Relaxed point defects in Sr5Ta4O15 (P-3m1)

Each is one defect in a periodic cell, named by the atoms that it adds and removes. Nearby atoms may have rearranged, and its site needn't be the most stable one. Unless it was free, the lattice is the bulk crystal's, which may come from another functional.

One interstitial H atom (HO45Sr15Ta12, charge +1), loosely relaxed in r2SCAN:
73
Lattice="8.4917 4.9027 0 0 9.8054 0 0 0 11.538" pbc="T T T"
Sr 2.859 4.89 0.003
Sr 0.017 9.782 0.003
O 1.29 2.536 0.18
O 4.157 7.503 0.223
O 6.946 12.32 0.176
Ta 2.795 1.639 1.17
Ta 5.66 6.533 1.207
Ta 8.483 11.422 1.199
O 1.534 5.742 2.108
O 7.214 5.729 2.082
O 4.404 10.641 2.054
O 4.346 5.556 2.247
O 7.199 10.405 2.241
O 2.782 3.224 2.273
O 1.547 10.453 2.267
O 8.428 13.02 2.292
O 5.688 8.079 2.428
Sr 5.659 3.307 2.525
Sr 2.774 8.137 2.54
Sr 8.489 8.17 2.547
Ta 5.549 9.859 3.533
Ta 2.828 4.891 3.658
Ta 8.474 4.904 3.652
O 4.017 9.336 4.429
O 5.933 11.44 4.425
O 0.224 1.674 4.46
O 4.081 3.828 4.525
O 1.232 4.36 4.479
O 6.884 4.378 4.468
O 3.093 6.556 4.471
O 1.235 8.759 4.545
O 6.845 8.844 4.712
Sr 2.793 1.655 5.079
Sr 5.639 6.537 5.106
Sr 0.035 6.569 5.071
H 6.835 9.423 5.547
Sr 5.622 3.265 6.434
Sr 0.128 3.154 6.541
Sr 2.783 8.198 6.451
O 7.182 10.246 6.879
O 2.557 3.285 7.027
O 4.408 5.479 7.021
O 5.243 8.168 7.033
O 1.515 10.432 7.021
O 8.129 13.063 7.029
O 1.574 6.007 7.113
O 7.212 5.995 7.112
O 4.387 10.885 7.084
Ta 2.873 4.906 7.893
Ta 5.644 9.766 7.886
Ta 8.486 14.679 7.891
Sr 0.012 6.516 8.975
Sr 5.673 6.525 9.003
Sr 2.839 11.439 8.99
O 4.267 3.91 9.196
O 1.448 8.777 9.153
O 7.091 8.807 9.162
O 5.912 11.384 9.347
O 0.21 1.561 9.401
O 1.463 4.134 9.372
O 7.139 4.158 9.409
O 3.082 6.461 9.432
O 4.302 9.076 9.406
Ta 0.006 3.264 10.324
Ta 2.839 8.167 10.339
Ta 5.677 13.062 10.326
O 5.549 5.003 11.427
O 2.678 9.914 11.396
O 8.387 9.913 11.386
O 4.156 2.492 11.458
O 1.339 7.418 11.492
O 6.983 7.447 11.499
Sr 5.704 9.808 11.489

One interstitial H atom (HO45Sr15Ta12, charge -1), loosely relaxed in r2SCAN:
73
Lattice="8.4917 4.9027 0 0 9.8054 0 0 0 11.538" pbc="T T T"
Sr 0.022 0.03 0.03
Sr 2.858 4.816 0.041
O 6.996 12.102 0.044
O 5.628 4.774 0.142
O 8.401 9.668 0.16
O 2.832 9.62 0.283
Ta 0.007 6.526 1.223
Ta 5.64 6.524 1.215
Ta 2.887 11.329 1.378
O 4.776 10.788 1.874
O 1.056 1.038 2.121
O 1.496 5.629 2.137
O 0.194 8.239 2.119
O 5.792 8.243 2.104
O 2.999 3.275 2.207
O 6.926 5.605 2.3
O 4.158 5.895 2.297
O 7.259 10.802 2.513
Sr 2.774 8.097 2.564
Sr 8.463 8.193 2.556
Sr 5.681 13.064 2.552
H 2.999 10.568 2.972
Ta 8.49 4.932 3.636
Ta 5.607 9.843 3.593
Ta 2.822 4.904 3.659
O 4.359 8.691 4.393
O 1.536 3.811 4.475
O 4.396 4.367 4.508
O 2.439 6.516 4.52
O 8.154 6.524 4.548
O 7.115 9.174 4.503
O 1.557 9.27 4.479
O 5.26 11.42 4.524
O 7.26 13.553 4.451
Sr 5.664 6.574 5.073
Sr 8.427 11.383 5.066
Sr 2.785 1.643 5.17
Sr 5.657 3.271 6.425
Sr 2.807 8.153 6.419
Sr 8.448 8.155 6.466
O 1.236 5.38 7.047
O 4.078 5.985 6.99
O 6.904 10.874 7.008
O 1.238 1.086 7.064
O 3.176 3.251 7.109
O 6.904 5.388 7.073
O 0.357 8.147 7.123
O 5.962 8.139 7.091
O 4.058 10.288 7.074
Ta 2.839 4.919 7.885
Ta 5.659 9.802 7.898
Ta 8.489 14.699 7.931
Sr 2.848 1.646 9.038
Sr 5.671 6.536 9.01
Sr 8.485 11.412 8.998
O 2.679 6.638 9.174
O 8.335 6.583 9.25
O 5.542 11.47 9.243
O 4.363 4.323 9.323
O 7.182 9.164 9.325
O 1.538 4.064 9.415
O 4.356 8.946 9.428
O 1.52 9.257 9.415
O 7.21 13.798 9.434
Ta 0.044 3.238 10.376
Ta 5.623 3.247 10.373
Ta 2.819 8.151 10.354
O 4.102 2.442 11.37
O 1.337 7.257 11.39
O 1.411 2.347 11.498
O 4.193 7.172 11.466
O 7.023 7.243 11.461
Sr 5.716 9.766 11.454

One interstitial H atom (HO45Sr15Ta12, atomic moments summing to 0.7 μB), loosely relaxed in r2SCAN:
73
Lattice="8.4917 4.9027 0 0 9.8054 0 0 0 11.538" pbc="T T T"
Sr 0.013 0.011 0.021
Sr 2.859 4.886 0.011
O 6.971 12.109 0.052
O 5.606 4.766 0.15
O 2.796 9.64 0.231
O 8.411 9.663 0.163
Ta 0.004 6.525 1.218
Ta 5.659 6.522 1.217
Ta 2.842 11.426 1.21
O 4.549 10.688 2.003
O 0.186 8.235 2.13
O 5.832 8.234 2.128
O 1.192 1.039 2.181
O 2.989 3.306 2.163
O 7.018 5.612 2.245
O 1.481 5.652 2.154
O 4.201 5.886 2.321
O 7.176 10.778 2.445
Sr 2.803 8.081 2.532
Sr 8.471 8.189 2.569
Sr 5.673 13.048 2.566
H 2.922 10.591 2.961
Ta 5.658 9.805 3.646
Ta 2.83 4.899 3.66
Ta 8.486 4.908 3.653
O 4.373 8.678 4.402
O 1.6 9.292 4.447
O 1.547 3.802 4.469
O 4.391 4.326 4.509
O 2.463 6.513 4.519
O 8.145 6.508 4.542
O 7.169 9.177 4.541
O 5.285 11.4 4.533
O 7.265 13.551 4.471
Sr 5.654 6.541 5.095
Sr 8.46 11.377 5.099
Sr 2.808 1.675 5.204
Sr 2.817 8.165 6.406
Sr 5.666 13.065 6.444
Sr 8.455 8.142 6.475
O 1.248 1.077 7.043
O 4.079 5.988 6.997
O 6.907 10.879 7.024
O 3.174 3.253 7.118
O 1.236 5.383 7.055
O 6.904 5.389 7.077
O 0.351 8.149 7.101
O 5.962 8.148 7.094
O 4.06 10.298 7.073
Ta 2.841 4.923 7.889
Ta 0.009 9.8 7.912
Ta 5.656 9.809 7.899
Sr 2.841 1.648 9.019
Sr 0.008 6.519 8.988
Sr 5.666 6.542 8.998
O 2.696 6.616 9.207
O 8.342 6.595 9.23
O 5.532 11.481 9.247
O 4.359 4.319 9.331
O 7.167 9.179 9.339
O 1.528 4.061 9.42
O 4.359 8.948 9.434
O 1.507 9.236 9.389
O 7.211 13.802 9.436
Ta 0.01 3.262 10.343
Ta 5.648 3.265 10.347
Ta 2.82 8.165 10.347
O 4.088 2.41 11.361
O 7.009 7.244 11.435
O 1.317 7.26 11.391
O 1.395 2.325 11.484
O 4.183 7.207 11.517
Sr 5.7 9.777 11.499

One O vacancy (O44Sr15Ta12), loosely relaxed in r2SCAN:
71
Lattice="8.4917 4.9027 0 0 9.8054 0 0 0 11.538" pbc="T T T"
Sr 2.852 4.895 0.01
O 1.296 2.526 0.183
O 4.153 7.455 0.181
O 6.979 12.346 0.17
Ta 5.648 6.548 1.232
Ta 2.825 11.42 1.181
Ta 8.477 11.43 1.214
O 4.404 10.559 2.024
O 1.56 5.722 2.088
O 7.225 5.667 2.059
O 2.851 3.242 2.242
O 4.364 5.576 2.315
O 7.187 10.448 2.253
O 1.547 10.478 2.295
O 8.481 13.005 2.336
O 5.682 8.076 2.39
Sr 8.442 8.196 2.482
Sr 5.655 3.319 2.551
Sr 2.791 8.154 2.589
Ta 5.581 9.901 3.595
Ta 2.794 4.869 3.653
Ta 8.457 4.942 3.652
O 0.108 1.733 4.443
O 1.179 4.338 4.442
O 6.875 4.384 4.472
O 3.014 6.534 4.487
O 4.139 9.226 4.541
O 6.036 11.439 4.518
O 4.043 3.808 4.55
O 1.27 8.869 4.574
Sr 2.758 1.616 5.113
Sr 0.035 6.588 5.092
Sr 5.595 6.554 5.061
Sr 5.628 3.279 6.453
Sr 2.822 8.191 6.498
Sr 8.487 8.167 6.49
O 2.459 3.295 7.027
O 4.381 5.498 7.003
O 5.347 8.188 7.005
O 7.248 10.335 6.996
O 1.539 10.408 7.031
O 8.113 13.089 7.03
O 1.571 6.029 7.109
O 7.218 6.015 7.098
O 4.4 10.914 7.087
Ta 2.851 4.91 7.89
Ta 5.69 9.805 7.871
Ta 8.487 14.7 7.892
Sr 0.012 6.544 8.992
Sr 5.663 6.544 8.986
Sr 2.844 11.446 8.981
O 4.267 3.874 9.142
O 1.426 8.752 9.138
O 7.073 8.78 9.192
O 0.232 1.558 9.402
O 1.45 4.158 9.392
O 7.115 4.198 9.405
O 3.072 6.436 9.408
O 4.278 9.064 9.372
O 5.924 11.367 9.377
Ta 0.01 3.256 10.338
Ta 2.834 8.163 10.34
Ta 5.665 13.075 10.336
O 4.157 2.441 11.424
O 2.656 9.867 11.408
O 8.36 9.874 11.432
O 5.485 4.943 11.452
O 1.337 7.385 11.475
O 6.992 7.393 11.5
Sr 0.012 9.783 11.534
Sr 5.693 9.801 11.483

One O vacancy (O44Sr15Ta12, charge +1, atomic moments summing to 0.5 μB), loosely relaxed in r2SCAN:
71
Lattice="8.4917 4.9027 0 0 9.8054 0 0 0 11.538" pbc="T T T"
Sr 2.859 4.888 0
O 4.246 2.534 0.058
O 1.39 2.614 0.138
O 1.425 7.473 0.091
O 7.08 7.485 0.11
O 4.236 7.576 0.207
O 7.04 12.421 0.159
Ta 2.809 1.625 1.172
Ta 5.654 6.525 1.231
Ta 8.482 11.42 1.214
O 7.155 5.557 2.048
O 4.365 10.485 2.041
O 1.505 5.621 2.082
O 7.143 10.368 2.148
O 4.291 5.544 2.224
O 1.466 10.446 2.182
O 2.774 3.133 2.371
Sr 0.001 3.277 2.434
O 8.45 12.903 2.447
Sr 5.659 3.32 2.545
O 5.709 7.963 2.553
Sr 2.763 8.138 2.561
Ta 5.563 9.858 3.535
Ta 8.445 4.934 3.647
Ta 2.769 4.867 3.663
O 0.038 1.75 4.402
O 6.027 11.401 4.445
O 6.9 4.342 4.504
O 1.16 4.352 4.48
O 2.995 6.547 4.463
O 4.147 9.242 4.538
O 4.072 3.864 4.55
O 1.317 8.956 4.568
Sr 2.755 1.619 5.107
Sr 5.594 6.482 5.066
Sr 0.052 6.629 5.085
Sr 5.634 13.055 6.448
Sr 0.02 3.255 6.508
Sr 2.84 8.208 6.482
O 5.387 8.185 6.943
O 2.5 3.3 6.997
O 7.26 10.334 7.002
O 8.138 13.092 7.021
O 4.414 5.476 7.055
O 7.236 6.022 7.093
O 1.609 6.058 7.113
O 1.55 10.415 7.068
O 4.409 10.899 7.063
Ta 5.687 9.78 7.847
Ta 2.849 4.899 7.891
Ta 8.48 14.698 7.894
Sr 0.006 6.53 8.972
Sr 5.665 6.532 8.984
Sr 2.846 11.431 8.972
O 4.191 3.865 9.233
O 1.375 8.751 9.225
O 7.01 8.775 9.236
O 1.389 4.148 9.3
O 4.243 9.038 9.295
O 0.179 1.559 9.438
O 7.07 4.188 9.354
O 5.869 11.384 9.393
O 3.046 6.442 9.47
Ta 0.002 3.278 10.328
Ta 5.666 3.281 10.338
Ta 2.84 8.172 10.344
O 2.72 9.969 11.326
O 8.413 9.966 11.335
O 5.521 5.062 11.368
Sr 5.702 9.802 11.444
Sr 0.018 9.77 11.513

One O vacancy (O44Sr15Ta12, charge +2), loosely relaxed in r2SCAN:
71
Lattice="8.4917 4.9027 0 0 9.8054 0 0 0 11.538" pbc="T T T"
O 4.244 2.524 0.036
O 1.371 2.628 0.131
O 1.442 7.461 0.094
O 7.078 7.534 0.135
O 7.018 12.413 0.168
O 4.265 7.655 0.303
Ta 2.765 1.672 1.128
Ta 5.662 6.528 1.237
Ta 8.483 11.409 1.202
O 1.492 5.63 2.095
O 7.167 5.573 2.054
O 7.154 10.319 2.117
O 4.368 10.584 2.062
O 1.477 10.521 2.226
O 2.808 3.205 2.303
O 4.314 5.635 2.297
Sr 0.034 3.227 2.39
O 8.465 12.921 2.413
Sr 5.644 3.313 2.532
Sr 2.676 8.106 2.56
O 5.922 7.97 2.759
Ta 5.486 9.83 3.376
Ta 2.741 4.851 3.677
Ta 8.415 4.937 3.658
O 8.43 6.65 4.43
O 4.103 9.252 4.447
O 6.109 11.237 4.407
O 4.054 3.828 4.537
O 1.126 4.31 4.472
O 6.889 4.269 4.494
O 2.93 6.53 4.488
O 1.303 8.977 4.573
Sr 2.713 1.598 5.098
Sr 5.584 6.401 5.061
Sr 0.086 6.643 5.114
Sr 5.627 13.007 6.432
Sr 2.845 8.217 6.465
Sr 0.056 3.218 6.571
O 5.395 8.176 6.882
O 2.532 3.294 7.001
O 7.267 10.309 6.978
O 4.398 10.863 7.028
O 8.131 13.083 7.048
O 4.432 5.448 7.057
O 7.232 6.01 7.099
O 1.629 6.064 7.135
O 1.537 10.422 7.076
Ta 5.686 9.757 7.81
Ta 2.865 4.892 7.898
Ta 8.473 14.695 7.907
Sr 0.016 6.527 8.965
Sr 5.665 6.524 8.971
Sr 2.85 11.426 8.962
O 7 8.778 9.216
O 4.189 3.907 9.275
O 1.39 4.142 9.294
O 1.392 8.774 9.257
O 4.259 9.042 9.297
O 5.869 11.418 9.35
O 0.168 1.571 9.441
O 7.072 4.212 9.391
O 3.082 6.463 9.5
Ta 8.475 8.193 10.311
Ta 5.669 13.076 10.327
Ta 2.85 8.18 10.354
O 8.42 9.993 11.298
O 5.524 5.1 11.431
Sr 5.709 9.832 11.388
O 2.727 9.982 11.358
Sr 2.848 4.897 11.535
Sr 0.012 9.756 11.517

One interstitial Li atom (LiO45Sr15Ta12, charge +1), loosely relaxed in r2SCAN:
73
Lattice="8.4917 4.9027 0 0 9.8054 0 0 0 11.538" pbc="T T T"
O 4.179 2.644 0.006
O 0.283 4.887 0.018
Sr 2.871 4.9 0.001
O 5.924 4.887 0.016
O 1.357 7.531 0.007
O 6.996 7.568 0.005
Sr 0.038 9.804 -0.001
O 3.131 9.791 0.015
Sr 5.7 9.804 0
Ta 0.034 6.515 1.183
Ta 5.681 6.547 1.183
Ta 2.882 11.445 1.183
O 1.557 10.383 2.147
O 8.252 13.101 2.137
O 2.626 3.276 2.199
O 4.386 5.52 2.206
O 1.565 5.925 2.224
O 7.263 5.944 2.157
O 5.445 8.185 2.195
O 7.217 10.41 2.201
O 4.406 10.83 2.216
Sr 0.037 3.289 2.544
Sr 2.881 8.16 2.547
Sr 5.674 13.064 2.54
Ta 0.03 9.804 3.425
Ta 2.866 4.901 3.638
Ta 5.693 9.805 3.637
O 0.34 1.558 4.465
O 4.144 3.823 4.466
O 1.3 4.325 4.476
O 7.018 4.379 4.462
O 3.159 6.541 4.478
O 6.958 8.704 4.46
O 1.236 8.752 4.452
O 4.116 9.257 4.471
O 6.019 11.443 4.47
Sr 0.041 6.52 5.106
Sr 5.688 6.541 5.109
Sr 2.879 11.451 5.105
Li 0.054 9.805 5.768
Sr 0.043 3.28 6.433
Sr 2.879 8.158 6.431
Sr 5.687 13.071 6.429
O 1.245 1.045 7.077
O 3.165 3.259 7.067
O 7.027 5.424 7.074
O 1.303 5.473 7.062
O 4.151 5.974 7.065
O 0.348 8.242 7.079
O 6.026 8.165 7.075
O 4.12 10.347 7.068
O 6.963 10.905 7.07
Ta 2.87 4.903 7.9
Ta 5.7 9.808 7.9
Ta 0.037 9.807 8.113
Sr 0.039 6.518 8.994
Sr 5.68 6.547 8.996
Sr 2.883 11.451 8.993
O 1.572 3.891 9.326
O 4.39 4.296 9.342
O 2.631 6.54 9.318
O 4.412 8.789 9.331
O 7.223 9.213 9.346
O 5.449 11.435 9.324
O 8.258 6.52 9.381
O 1.561 9.236 9.402
O 7.265 13.677 9.385
Ta 0.037 3.288 10.354
Ta 2.887 8.163 10.355
Ta 5.684 13.061 10.355
O 1.36 2.251 11.516
O 4.183 7.136 11.514
O 7.004 12.022 11.514

One interstitial Li atom (LiO45Sr15Ta12, charge -1, atomic moments summing to 1.5 μB), loosely relaxed in r2SCAN:
73
Lattice="8.4917 4.9027 0 0 9.8054 0 0 0 11.538" pbc="T T T"
O 0.176 4.792 0.143
O 1.46 7.351 0.072
O 2.98 9.7 0.076
O 7.245 7.285 0.162
O 4.351 12.247 0.163
O 6.053 4.764 0.255
Ta 2.794 1.629 1.197
Ta 5.604 6.581 1.212
Ta 8.467 11.471 1.187
Li 7.573 4.978 1.426
O 1.023 0.89 2.021
O 5.518 8.334 2.046
O 2.668 3.36 2.135
O 4.002 5.815 2.122
O 6.831 10.751 2.133
O 8.298 13.227 2.086
O 1.181 5.757 2.464
Sr 2.86 8.17 2.542
O 3.932 10.6 2.489
Sr 0.027 3.285 2.552
Sr 5.638 13.05 2.628
O 6.707 5.803 2.689
Ta 2.809 4.93 3.643
Ta 5.651 9.805 3.632
Ta 0.039 0.032 3.741
O 7.233 9.201 4.42
O 1.666 9.274 4.426
O 4.384 4.299 4.457
O 2.602 6.55 4.544
O 4.459 8.652 4.502
O 5.419 11.418 4.548
O 1.575 3.849 4.554
O 8.344 6.55 4.609
O 7.325 13.571 4.563
Sr 2.879 1.697 5.108
Sr 0.043 6.461 5.076
Sr 5.685 6.508 5.076
Sr 0.01 3.282 6.485
Sr 2.878 8.172 6.454
Sr 5.734 13.038 6.476
O 1.297 1.125 7.014
O 1.307 5.417 7.014
O 6.945 5.43 6.981
O 0.367 8.162 6.997
O 4.123 10.328 7.001
O 3.28 3.272 7.128
O 4.128 6.009 7.088
O 6.046 8.171 7.075
O 6.979 10.871 7.068
Ta 0.036 9.806 7.819
Ta 2.852 4.919 7.922
Ta 5.667 9.805 7.906
Sr 0.022 6.532 8.958
Sr 5.71 6.536 8.963
Sr 2.868 11.451 8.953
O 8.302 6.549 9.238
O 1.586 9.162 9.215
O 1.506 3.99 9.304
O 2.597 6.511 9.279
O 4.42 8.887 9.306
O 5.438 11.496 9.257
O 7.202 13.796 9.273
O 7.148 9.178 9.427
O 4.335 4.335 9.512
Ta 2.92 8.111 10.333
Ta 0.016 3.261 10.377
Ta 5.72 13.08 10.389
Sr 0.331 9.787 11.093
O 1.553 2.27 11.287
O 4.353 7.095 11.323
O 7.156 12.008 11.296
Sr 2.788 4.904 11.527
Sr 5.66 9.873 11.496
